Relaxed crystal structures

K3GaWN4 (Pnna), relaxed in r2SCAN:
{"group": "Pnna", "cell": {"a": 6.383, "b": 10.126, "c": 10.397}, "sites": [["K", "4c", 0.25, 0, 0.6029], ["K", "8e", 0.1469, 0.3392, 0.5771], ["W", "4c", 0.25, 0, 0.2712], ["Ga", "4d", 0.1786, 0.25, 0.25], ["N", "8e", 0.3633, 0.1374, 0.368], ["N", "8e", 0.0448, 0.0944, 0.1742]]}

Na4GaVN4 (I222), relaxed in r2SCAN:
{"group": "I222", "cell": {"a": 5.569, "b": 9.613, "c": 5.037}, "sites": [["Ga", "2a", 0, 0, 0], ["V", "2c", 0, 0, 0.5], ["N", "8k", 0.1881, 0.0999, 0.2703], ["Na", "8k", 0.1141, 0.3428, 0.2481]]}

Na4GaVN4 (C2), relaxed in r2SCAN:
{"group": "I2", "cell": {"a": 9.609, "b": 5.568, "c": 5.044, "beta": 91.14}, "sites": [["Ga", "2a", 0, 0, 0], ["V", "2b", 0, -0.0129, 0.5], ["N", "4c", 0.1008, 0.1789, 0.2768], ["N", "4c", 0.901, 0.8029, 0.2636], ["Na", "4c", 0.344, 0.1056, 0.2688], ["Na", "4c", 0.6585, 0.8799, 0.2279]]}

Na4GaVN4 (P21212), relaxed in r2SCAN:
{"group": "P2_12_12", "cell": {"a": 5.09, "b": 9.505, "c": 5.581}, "sites": [["Na", "4c", 0.1711, 0.1587, 0.3544], ["Na", "4c", 0.172, 0.3408, 0.853], ["Ga", "2a", 0, 0, 0.7663], ["V", "2b", 0, 0.5, 0.2649], ["N", "4c", 0.2229, 0.6025, 0.0689], ["N", "4c", 0.2378, 0.4018, 0.4414]]}

K2BaGaTaN4 (Pnna), relaxed in PBEsol:
{"group": "Pnna", "cell": {"a": 6.404, "b": 10.215, "c": 10.302}, "sites": [["Ba", "4c", 0.25, 0, 0.6102], ["K", "8e", 0.1329, 0.3436, 0.5685], ["Ta", "4c", 0.25, 0, 0.2707], ["Ga", "4d", 0.1665, 0.25, 0.25], ["N", "8e", 0.3609, 0.139, 0.3779], ["N", "8e", 0.0246, 0.096, 0.1803]]}

K3GaCrN4 (Pnna), relaxed in r2SCAN:
{"group": "Pnna", "cell": {"a": 6.253, "b": 9.707, "c": 10.195}, "sites": [["K", "4c", 0.25, 0, 0.6042], ["K", "8e", 0.1401, 0.3432, 0.5795], ["Cr", "4c", 0.25, 0, 0.2749], ["Ga", "4d", 0.1742, 0.25, 0.25], ["N", "8e", 0.357, 0.1306, 0.3673], ["N", "8e", 0.0483, 0.086, 0.1782]]}

Cs3GaCrN4 (Pnna), relaxed in r2SCAN:
{"group": "Pnna", "cell": {"a": 6.936, "b": 10.017, "c": 11.125}, "sites": [["Cs", "4c", 0.25, 0, 0.6003], ["Cs", "8e", 0.1253, 0.3442, 0.5834], ["Cr", "4c", 0.25, 0, 0.2686], ["Ga", "4d", 0.1864, 0.25, 0.25], ["N", "8e", 0.351, 0.1248, 0.3533], ["N", "8e", 0.0739, 0.0913, 0.1804]]}

Na3GaWN4 (Pnna), relaxed in PBEsol:
{"group": "Pnna", "cell": {"a": 5.733, "b": 10.03, "c": 9.418}, "sites": [["Na", "4c", 0.25, 0, 0.5973], ["Na", "8e", 0.1503, 0.335, 0.5779], ["W", "4c", 0.25, 0, 0.2665], ["Ga", "4d", 0.1802, 0.25, 0.25], ["N", "8e", 0.3906, 0.1351, 0.3737], ["N", "8e", 0.0285, 0.099, 0.1597]]}

K3GaWN4 (Pnna), relaxed in PBEsol:
{"group": "Pnna", "cell": {"a": 6.339, "b": 10.097, "c": 10.349}, "sites": [["K", "4c", 0.25, 0, 0.602], ["K", "8e", 0.1449, 0.3398, 0.577], ["W", "4c", 0.25, 0, 0.2707], ["Ga", "4d", 0.1778, 0.25, 0.25], ["N", "8e", 0.3649, 0.1374, 0.3687], ["N", "8e", 0.0427, 0.0944, 0.1731]]}

K4GaNbN4 (Pban), relaxed in PBEsol:
{"group": "Pban", "origin": 1, "cell": {"a": 6.282, "b": 10.854, "c": 5.306}, "sites": [["Ga", "2a", 0, 0, 0], ["Nb", "2d", 0, 0, 0.5], ["N", "8m", 0.1724, 0.0936, 0.2557], ["K", "8m", 0.1238, 0.3427, 0.2437]]}

K2Na2GaVN4 (P2/c), relaxed in r2SCAN:
{"group": "P2/c", "cell": {"a": 5.088, "b": 5.867, "c": 10.317, "beta": 87.85}, "sites": [["Ga", "2e", 0, 0.2342, 0.25], ["V", "2f", 0.5, 0.2108, 0.25], ["N", "4g", 0.7394, 0.0362, 0.164], ["N", "4g", 0.7163, 0.3881, 0.3535], ["K", "4g", 0.7728, 0.1552, 0.9189], ["Na", "4g", 0.71, 0.3829, 0.6025]]}

Na4GaVN4 (P21/c), relaxed in r2SCAN:
{"group": "P2_1/c", "cell": {"a": 5.057, "b": 11.025, "c": 10.466, "beta": 91.26}, "sites": [["Na", "4e", 0.0202, 0.1171, 0.1815], ["Na", "4e", 0.4764, 0.6173, 0.1659], ["Na", "4e", 0.0393, 0.1374, 0.4848], ["Na", "4e", 0.4672, 0.6348, 0.4789], ["Ga", "4e", 0.0829, 0.1284, 0.7594], ["V", "4e", 0.4185, 0.6267, 0.7576], ["N", "4e", 0.1915, 0.7184, 0.6546], ["N", "4e", 0.1865, 0.5351, 0.846], ["N", "4e", 0.3379, 0.2219, 0.6569], ["N", "4e", 0.3604, 0.0285, 0.8349]]}

K2Na2GaVN4 (P21/c), relaxed in r2SCAN:
{"group": "P2_1/c", "cell": {"a": 5.125, "b": 11.632, "c": 10.324, "beta": 91.67}, "sites": [["K", "4e", 0.0692, 0.1119, 0.1411], ["K", "4e", 0.413, 0.6048, 0.1167], ["Na", "4e", 0.0836, 0.1413, 0.4808], ["Na", "4e", 0.4312, 0.6352, 0.4772], ["Ga", "4e", 0.1535, 0.1258, 0.7576], ["V", "4e", 0.3478, 0.6237, 0.7576], ["N", "4e", 0.1172, 0.7058, 0.6484], ["N", "4e", 0.123, 0.539, 0.8498], ["N", "4e", 0.4113, 0.2066, 0.6462], ["N", "4e", 0.4321, 0.0324, 0.836]]}

BaZn2Ga2N4 (P42/m), relaxed in PBEsol:
{"group": "P4_2/m", "cell": {"a": 8.359, "c": 3.327}, "sites": [["Ba", "2c", 0, 0.5, 0], ["Ga", "4j", 0.1804, 0.8551, 0], ["Zn", "4j", 0.3821, 0.331, 0], ["N", "4j", 0.2262, 0.0821, 0], ["N", "4j", 0.39, 0.7371, 0]]}

Rb2MnGaN4 (P2/c), relaxed in r2SCAN:
{"group": "P2/n", "cell": {"a": 6.554, "b": 10.327, "c": 4.775, "beta": 111.41}, "sites": [["Rb", "2f", 0.75, 0.0993, 0.25], ["Rb", "2e", 0.25, 0.5924, 0.25], ["Ga", "2f", 0.75, 0.7196, 0.25], ["Mn", "2e", 0.25, 0.2415, 0.25], ["N", "4g", 0.8956, 0.8432, 0.0525], ["N", "4g", 0.5759, 0.6587, 0.8621]]}
